Relaxed point defects in AuAlO2 (R-3m)

Each is one defect in a periodic cell, named by the atoms that it adds and removes. Nearby atoms may have rearranged, and its site needn't be the most stable one. Unless it was free, the lattice is the bulk crystal's, which may come from another functional.

Al in place of one Au atom (Al19Au17O36, charge +2), relaxed in r2SCAN:
72
Lattice="-2.9001 -6.6974 6.1123 -7.2501 -0.8372 -6.1123 0 -8.3717 -6.1123" pbc="T T T"
O -7.249 -9.211 -10.343
Al -5.791 -10.05 -9.2
Al -7.251 -7.533 -9.197
O -7.246 -10.856 -8.279
O -5.824 -8.392 -8.274
O -2.909 -8.372 -8.207
O -7.249 -5.867 -8.231
Au -8.722 -13.44 -6.116
Au -7.259 -10.884 -6.137
Au -4.348 -10.884 -6.117
Au -5.805 -8.381 -6.133
Au -2.856 -8.371 -6.114
Au -7.256 -5.865 -6.115
Au -4.361 -5.854 -6.115
Au -5.835 -3.304 -6.115
O -8.707 -13.399 -4.025
O -5.807 -13.394 -3.994
O -7.27 -10.876 -4.005
O -4.357 -10.894 -4
O -1.456 -10.889 -4.019
O -5.809 -8.369 -4.005
O -2.9 -8.377 -4.024
O -8.733 -8.349 -3.955
O -7.253 -5.856 -4
O -4.343 -5.855 -4.012
O -1.446 -5.866 -4.03
O -5.795 -3.341 -4.032
O -2.885 -3.343 -4.008
Al -7.258 -14.229 -3.063
Al -8.708 -11.718 -3.06
Al -5.816 -11.717 -3.06
Al -2.909 -11.722 -3.05
Al -7.255 -9.204 -3.058
Al -4.359 -9.213 -3.056
Al -1.456 -9.216 -3.084
Al -5.792 -6.692 -3.061
Al -2.897 -6.701 -3.058
Al -7.243 -4.184 -3.066
Al -4.335 -4.187 -3.057
Al -1.443 -4.187 -3.057
Al -2.894 -1.676 -3.053
Al -8.695 -6.69 -3.032
O -1.418 -7.557 -2.161
O -7.266 -12.561 -2.108
O -4.357 -12.563 -2.084
O -8.706 -10.039 -2.086
O -5.808 -10.049 -2.104
O -2.898 -10.049 -2.116
O -7.251 -7.528 -2.092
O -4.343 -7.537 -2.111
O -8.696 -5.017 -2.097
O -5.794 -5.011 -2.117
O -2.882 -5.029 -2.112
O -4.344 -2.51 -2.122
O -1.444 -2.506 -2.091
Au -4.32 -12.602 -0.001
Au -5.791 -10.051 -0.001
Au -2.896 -10.04 -0.001
Au -7.295 -7.53 -0.002
Au -4.346 -7.524 0.017
Au -1.45 -7.534 -0.002
Au -5.803 -5.021 0
Au -2.892 -5.022 0.02
Au -1.425 -2.467 0
O -2.902 -10.038 2.115
O -7.242 -7.533 2.091
O -4.327 -7.512 2.158
O -2.906 -5.05 2.162
Al -2.901 -8.371 3.081
Al -4.361 -5.854 3.084
O -2.902 -6.694 4.226
Al -2.901 -6.697 6.11

Al in place of one Au atom (Al19Au17O36, charge +1, atomic moments summing to 0.8 μB), loosely relaxed in r2SCAN:
72
Lattice="-2.9001 -6.6974 6.1123 -7.2501 -0.8372 -6.1123 0 -8.3717 -6.1123" pbc="T T T"
O -7.25 -9.209 -10.254
Al -5.801 -10.045 -9.19
Al -7.251 -7.538 -9.186
O -7.249 -10.866 -8.252
O -5.814 -8.385 -8.248
O -2.903 -8.372 -8.224
O -7.248 -5.862 -8.226
Au -8.737 -13.461 -6.113
Au -7.257 -10.896 -6.128
Au -4.342 -10.873 -6.117
Au -5.785 -8.377 -6.125
Au -2.828 -8.366 -6.111
Au -7.248 -5.859 -6.115
Au -4.352 -5.854 -6.113
Au -5.834 -3.277 -6.115
O -8.703 -13.397 -4.004
O -5.804 -13.394 -4
O -7.259 -10.882 -4.009
O -4.352 -10.885 -4.004
O -1.452 -10.884 -4.005
O -8.723 -8.358 -3.982
O -5.799 -8.371 -4.008
O -2.901 -8.37 -3.999
O -7.253 -5.856 -4.004
O -4.347 -5.858 -4.003
O -1.45 -5.862 -4.005
O -5.8 -3.347 -4.006
O -2.898 -3.348 -4.007
Al -7.252 -14.23 -3.058
Al -8.705 -11.719 -3.059
Al -5.806 -11.719 -3.063
Al -2.903 -11.719 -3.056
Al -7.253 -9.207 -3.065
Al -4.352 -9.21 -3.055
Al -1.449 -9.209 -3.075
Al -5.8 -6.695 -3.06
Al -2.898 -6.698 -3.051
Al -7.249 -4.186 -3.06
Al -4.345 -4.186 -3.054
Al -1.447 -4.186 -3.058
Al -2.9 -1.674 -3.058
Al -8.702 -6.696 -3.041
O -7.254 -12.557 -2.11
O -4.352 -12.558 -2.11
O -8.702 -10.043 -2.112
O -5.804 -10.048 -2.113
O -2.899 -10.049 -2.112
O -7.25 -7.535 -2.117
O -4.352 -7.534 -2.108
O -1.429 -7.547 -2.134
O -8.699 -5.021 -2.111
O -5.799 -5.02 -2.112
O -2.893 -5.022 -2.108
O -4.347 -2.511 -2.117
O -1.449 -2.508 -2.113
Au -4.311 -12.622 -0.001
Au -5.801 -10.049 -0.003
Au -2.899 -10.049 -0.002
Au -7.324 -7.546 -0.005
Au -4.367 -7.531 0.009
Au -1.449 -7.535 -0.002
Au -5.807 -5.033 0.001
Au -2.897 -5.009 0.011
Au -1.418 -2.44 -0.003
O -2.904 -10.043 2.109
O -7.249 -7.533 2.108
O -4.337 -7.52 2.132
O -2.902 -5.039 2.136
Al -2.901 -8.367 3.069
Al -4.351 -5.859 3.073
O -2.902 -6.696 4.138
Al -2.901 -6.696 6.11

Au in place of one O atom (Al18Au19O35, charge +1), loosely relaxed in r2SCAN:
72
Lattice="-2.9001 -6.6974 6.1123 -7.2501 -0.8372 -6.1123 0 -8.3717 -6.1123" pbc="T T T"
Au -7.16 -9.557 -10.621
Al -7.237 -7.504 -9.117
Al -5.647 -10.136 -8.904
O -7.237 -10.906 -8.174
O -5.796 -8.407 -8.186
O -2.86 -8.398 -8.24
O -7.245 -5.867 -8.196
Au -8.671 -8.404 -6.15
Au -8.645 -13.34 -6.086
Au -5.789 -8.391 -6.067
Au -2.889 -8.38 -6.102
Au -7.251 -5.86 -6.101
Au -4.379 -5.889 -6.089
Au -5.816 -3.344 -6.089
Au -7.221 -10.901 -6.049
Au -4.315 -10.908 -6.039
O -8.635 -8.444 -4.082
O -8.681 -13.401 -3.951
O -5.827 -13.41 -4.014
O -4.372 -10.889 -3.96
O -5.807 -8.398 -3.966
O -2.937 -8.418 -3.963
O -7.23 -5.877 -4.01
O -4.35 -5.905 -3.99
O -1.453 -5.861 -3.97
O -2.901 -3.386 -3.979
O -7.239 -10.916 -3.944
O -1.48 -10.934 -3.946
O -5.758 -3.421 -3.933
Al -8.673 -6.726 -3.18
Al -2.923 -11.767 -3.051
Al -2.9 -6.737 -3.074
Al -2.857 -1.711 -3.056
Al -7.236 -14.265 -3.04
Al -8.68 -11.74 -3.013
Al -5.808 -11.744 -3.023
Al -7.254 -9.233 -3.034
Al -4.389 -9.233 -3.034
Al -5.806 -6.732 -3.034
Al -4.325 -4.256 -3.041
Al -7.247 -4.225 -3.038
Al -1.448 -4.205 -3.033
Al -1.568 -9.295 -2.892
O -7.24 -12.595 -2.073
O -4.364 -12.587 -2.138
O -8.712 -10.053 -2.107
O -5.818 -10.06 -2.072
O -2.962 -10.101 -2.052
O -7.284 -7.552 -2.122
O -4.349 -7.558 -2.107
O -1.432 -7.573 -2.132
O -8.704 -5.064 -2.128
O -5.795 -5.073 -2.095
O -2.888 -5.072 -2.112
O -1.415 -2.522 -2.129
O -4.25 -2.595 -2.026
Au -3.066 -14.501 -0.608
Au -4.462 -12.401 0.031
Au -2.898 -10.053 0.036
Au -5.852 -10.014 0.029
Au -4.375 -7.566 -0.041
Au -7.331 -7.547 0.025
Au -5.797 -5.062 -0.003
Au -2.891 -5.034 -0.038
Au -1.423 -2.479 0.012
O -4.395 -7.606 2.019
O -2.911 -4.991 2.034
O -2.885 -10.103 2.118
O -7.22 -7.583 2.178
Al -4.374 -5.895 2.904
Al -2.883 -8.44 2.957
O -2.885 -6.764 3.642

Au in place of one O atom (Al18Au19O35, charge -1), loosely relaxed in r2SCAN:
72
Lattice="-2.9001 -6.6974 6.1123 -7.2501 -0.8372 -6.1123 0 -8.3717 -6.1123" pbc="T T T"
Au -7.209 -9.22 -10.552
Al -7.238 -7.457 -8.977
Al -5.741 -10.082 -8.923
O -7.256 -5.792 -8.17
O -7.257 -10.932 -8.08
O -5.758 -8.343 -8.077
Au -8.739 -13.462 -6.069
Au -8.69 -8.375 -6.118
Au -2.837 -8.358 -6.087
Au -7.233 -5.802 -6.09
Au -4.331 -5.847 -6.075
Au -5.83 -3.274 -6.067
Au -7.253 -10.932 -6.007
Au -4.322 -10.867 -6.048
Au -5.754 -8.356 -6.014
O -8.574 -8.45 -4.099
O -5.843 -13.372 -4.017
O -4.36 -10.85 -3.957
O -4.359 -5.87 -3.978
O -7.213 -5.84 -4.017
O -2.94 -3.364 -3.989
O -8.674 -13.361 -3.878
O -7.215 -10.9 -3.931
O -1.454 -10.878 -3.913
O -5.783 -8.382 -3.948
O -2.929 -8.374 -3.919
O -1.459 -5.824 -3.93
O -5.793 -3.375 -3.879
O -4.354 -0.844 -3.883
Al -8.661 -6.685 -3.217
Al -2.898 -11.731 -3.065
Al -2.901 -6.695 -3.061
Al -1.469 -4.167 -3.058
Al -2.896 -1.675 -3.06
Al -7.239 -14.237 -3.002
Al -8.671 -11.706 -3.009
Al -5.781 -11.721 -3.014
Al -7.239 -9.215 -3.025
Al -4.357 -9.204 -3.027
Al -5.806 -6.709 -3.033
Al -7.26 -4.188 -3.01
Al -4.359 -4.206 -3.037
Al -1.499 -9.24 -2.87
O -5.74 -15.058 -2.151
O -4.331 -12.588 -2.174
O -8.716 -10.027 -2.155
O -7.273 -7.532 -2.163
O -8.715 -5.075 -2.158
O -1.431 -2.492 -2.186
O -7.21 -12.549 -2.055
O -2.937 -10.072 -2.058
O -5.792 -10.044 -2.07
O -4.357 -7.522 -2.108
O -5.806 -5.064 -2.09
O -2.914 -5.018 -2.121
O -1.492 -7.499 -2.043
O -4.293 -2.547 -2.033
Au -4.405 -7.557 -0.06
Au -2.896 -4.974 -0.067
Au -4.324 -12.606 0.013
Au -5.83 -10.055 0.025
Au -2.913 -10.097 0.017
Au -7.339 -7.55 0.04
Au -5.835 -5.048 -0.002
Au -1.418 -2.431 0.015
O -4.462 -7.605 1.971
O -2.905 -4.897 1.97
O -2.889 -10.095 2.093
Al -2.893 -8.417 2.885
Al -4.385 -5.844 2.869
O -2.904 -6.701 3.42
Au -2.922 -6.673 5.423

Au in place of one O atom (Al18Au19O35, charge -3), loosely relaxed in r2SCAN:
72
Lattice="-2.9001 -6.6974 6.1123 -7.2501 -0.8372 -6.1123 0 -8.3717 -6.1123" pbc="T T T"
Au -7.199 -9.204 -10.535
Al -7.253 -7.43 -8.957
Al -5.742 -10.103 -8.909
O -5.77 -8.35 -8.062
O -7.227 -5.754 -8.134
O -7.299 -10.919 -8.048
Au -8.8 -13.5 -6.061
Au -8.684 -8.377 -6.127
Au -2.837 -8.32 -6.086
Au -4.307 -5.816 -6.063
Au -7.183 -5.731 -6.072
Au -5.891 -3.171 -6.057
Au -7.266 -10.955 -6.01
Au -4.295 -10.835 -6.05
Au -5.749 -8.332 -6.012
O -5.871 -13.407 -4.053
O -8.553 -8.412 -4.139
O -7.173 -10.925 -3.971
O -4.341 -10.818 -3.998
O -5.767 -8.378 -3.957
O -7.181 -5.835 -4.011
O -2.961 -3.369 -3.971
O -1.456 -10.87 -3.88
O -2.927 -8.37 -3.89
O -4.355 -5.867 -3.943
O -4.365 -0.851 -3.852
O -8.671 -13.362 -3.82
O -1.455 -5.814 -3.755
O -5.791 -3.377 -3.711
Al -8.647 -6.688 -3.232
Al -5.763 -11.732 -3.051
Al -2.891 -11.745 -3.092
Al -7.238 -9.222 -3.059
Al -2.894 -1.671 -3.065
Al -7.242 -14.242 -2.991
Al -8.659 -11.703 -3.021
Al -4.354 -9.209 -3.03
Al -5.805 -6.714 -3.031
Al -2.894 -6.691 -3.03
Al -7.263 -4.191 -2.983
Al -4.369 -4.206 -2.993
Al -1.474 -4.158 -3.035
Al -1.511 -9.25 -2.873
O -4.329 -12.599 -2.349
O -8.707 -10.03 -2.313
O -5.728 -15.054 -2.179
O -7.27 -7.544 -2.2
O -8.708 -5.095 -2.204
O -1.428 -2.483 -2.228
O -7.181 -12.541 -2.062
O -5.791 -10.051 -2.105
O -2.961 -10.085 -2.069
O -4.364 -7.534 -2.104
O -2.958 -4.997 -2.08
O -1.499 -7.541 -2.02
O -5.823 -5.111 -2.048
O -4.264 -2.52 -1.994
Au -4.411 -7.58 -0.067
Au -2.882 -4.962 -0.067
Au -4.306 -12.65 0.025
Au -2.954 -10.152 -0.001
Au -5.867 -10.07 0.02
Au -7.358 -7.578 0.036
Au -5.878 -5.088 0.002
Au -1.393 -2.386 0.017
O -2.848 -4.92 1.933
O -4.459 -7.604 1.954
O -2.915 -10.118 2.063
Al -4.377 -5.843 2.846
Al -2.878 -8.432 2.863
O -2.896 -6.714 3.405
Au -2.957 -6.643 5.416

Au in place of one O atom (Al18Au19O35, charge -2, atomic moments summing to 0.9 μB), loosely relaxed in r2SCAN:
72
Lattice="-2.9001 -6.6974 6.1123 -7.2501 -0.8372 -6.1123 0 -8.3717 -6.1123" pbc="T T T"
Au -7.204 -9.212 -10.545
Al -7.247 -7.44 -8.974
Al -5.74 -10.096 -8.918
O -7.245 -5.775 -8.154
O -7.28 -10.923 -8.058
O -5.765 -8.347 -8.067
Au -8.769 -13.488 -6.065
Au -8.687 -8.374 -6.128
Au -2.829 -8.331 -6.087
Au -7.211 -5.766 -6.082
Au -4.321 -5.826 -6.068
Au -5.863 -3.237 -6.061
Au -7.257 -10.948 -6.008
Au -4.305 -10.851 -6.045
Au -5.752 -8.345 -6.014
O -8.565 -8.43 -4.129
O -5.853 -13.39 -4.036
O -7.19 -10.915 -3.956
O -4.35 -10.833 -3.98
O -5.775 -8.381 -3.955
O -4.361 -5.868 -3.961
O -7.201 -5.84 -4.014
O -2.955 -3.368 -3.982
O -1.455 -10.873 -3.894
O -2.932 -8.37 -3.906
O -4.357 -0.847 -3.864
O -8.669 -13.359 -3.845
O -1.462 -5.817 -3.842
O -5.795 -3.377 -3.779
Al -8.655 -6.687 -3.222
Al -2.894 -11.738 -3.08
Al -2.893 -1.672 -3.063
Al -7.239 -14.24 -2.994
Al -8.664 -11.702 -3.017
Al -5.769 -11.727 -3.034
Al -7.24 -9.219 -3.048
Al -4.356 -9.206 -3.028
Al -5.81 -6.713 -3.031
Al -2.9 -6.692 -3.045
Al -7.264 -4.191 -2.992
Al -4.368 -4.206 -3.011
Al -1.473 -4.162 -3.048
Al -1.507 -9.246 -2.876
O -4.327 -12.592 -2.263
O -5.731 -15.055 -2.161
O -8.711 -10.027 -2.247
O -7.273 -7.542 -2.182
O -8.714 -5.087 -2.181
O -1.43 -2.488 -2.212
O -7.193 -12.543 -2.054
O -2.948 -10.075 -2.064
O -5.792 -10.048 -2.087
O -4.363 -7.528 -2.105
O -5.816 -5.092 -2.061
O -2.936 -5.007 -2.1
O -1.495 -7.519 -2.032
O -4.278 -2.532 -2.007
Au -4.411 -7.567 -0.066
Au -2.891 -4.963 -0.071
Au -4.312 -12.626 0.016
Au -5.847 -10.069 0.023
Au -2.93 -10.124 0.006
Au -7.355 -7.563 0.041
Au -5.863 -5.069 0.003
Au -1.387 -2.406 0.014
O -2.88 -4.907 1.945
O -4.461 -7.602 1.957
O -2.902 -10.105 2.072
Al -2.885 -8.425 2.875
Al -4.378 -5.842 2.861
O -2.898 -6.709 3.417
Au -2.933 -6.659 5.436

Au in place of one O atom (Al18Au19O35, charge -4, atomic moments summing to 0.9 μB), loosely relaxed in r2SCAN:
72
Lattice="-2.9001 -6.6974 6.1123 -7.2501 -0.8372 -6.1123 0 -8.3717 -6.1123" pbc="T T T"
Au -7.184 -9.213 -10.531
Al -7.232 -7.429 -8.961
Al -5.727 -10.106 -8.907
O -7.237 -5.745 -8.134
O -7.287 -10.913 -8.038
O -5.767 -8.357 -8.044
Au -8.674 -8.378 -6.136
Au -2.841 -8.291 -6.072
Au -4.302 -5.809 -6.056
Au -7.196 -5.7 -6.085
Au -5.94 -3.144 -6.061
Au -8.841 -13.548 -6.047
Au -7.262 -10.968 -6.006
Au -4.283 -10.83 -6.037
Au -5.736 -8.329 -6.01
O -8.563 -8.429 -4.156
O -5.863 -13.387 -4.059
O -7.162 -10.926 -3.968
O -4.329 -10.818 -3.977
O -5.747 -8.391 -3.967
O -7.176 -5.832 -4.043
O -2.972 -3.381 -3.983
O -4.352 -5.874 -3.941
O -8.652 -13.357 -3.762
O -1.461 -10.862 -3.836
O -2.921 -8.377 -3.812
O -1.449 -5.819 -3.759
O -4.368 -0.866 -3.81
O -5.793 -3.381 -3.708
Al -8.64 -6.693 -3.241
Al -2.878 -11.755 -3.081
Al -7.234 -9.221 -3.072
Al -1.472 -4.158 -3.05
Al -2.887 -1.67 -3.073
Al -7.223 -14.251 -2.986
Al -8.647 -11.703 -3.007
Al -5.749 -11.734 -3.048
Al -4.347 -9.211 -3.008
Al -5.811 -6.717 -3.047
Al -2.888 -6.697 -3.02
Al -7.269 -4.192 -2.987
Al -4.373 -4.21 -2.993
Al -1.509 -9.252 -2.866
O -4.316 -12.605 -2.341
O -8.7 -10.028 -2.319
O -7.268 -7.548 -2.263
O -1.425 -2.492 -2.284
O -5.703 -15.05 -2.235
O -8.699 -5.115 -2.243
O -5.791 -10.046 -2.103
O -4.383 -7.522 -2.096
O -5.829 -5.119 -2.062
O -2.955 -5.003 -2.088
O -7.16 -12.528 -2.046
O -2.961 -10.094 -2.035
O -1.471 -7.528 -2.015
O -4.256 -2.544 -1.989
Au -4.431 -7.582 -0.076
Au -2.888 -4.951 -0.078
Au -4.341 -12.626 0.027
Au -2.945 -10.166 0.01
Au -5.902 -10.05 0.016
Au -7.421 -7.563 0.027
Au -5.91 -5.1 -0.006
Au -1.407 -2.326 0.019
O -4.443 -7.606 1.929
O -2.861 -4.927 1.92
O -2.894 -10.132 2.055
Al -4.371 -5.848 2.836
Al -2.878 -8.438 2.86
O -2.882 -6.721 3.406
Au -3.032 -6.616 5.43
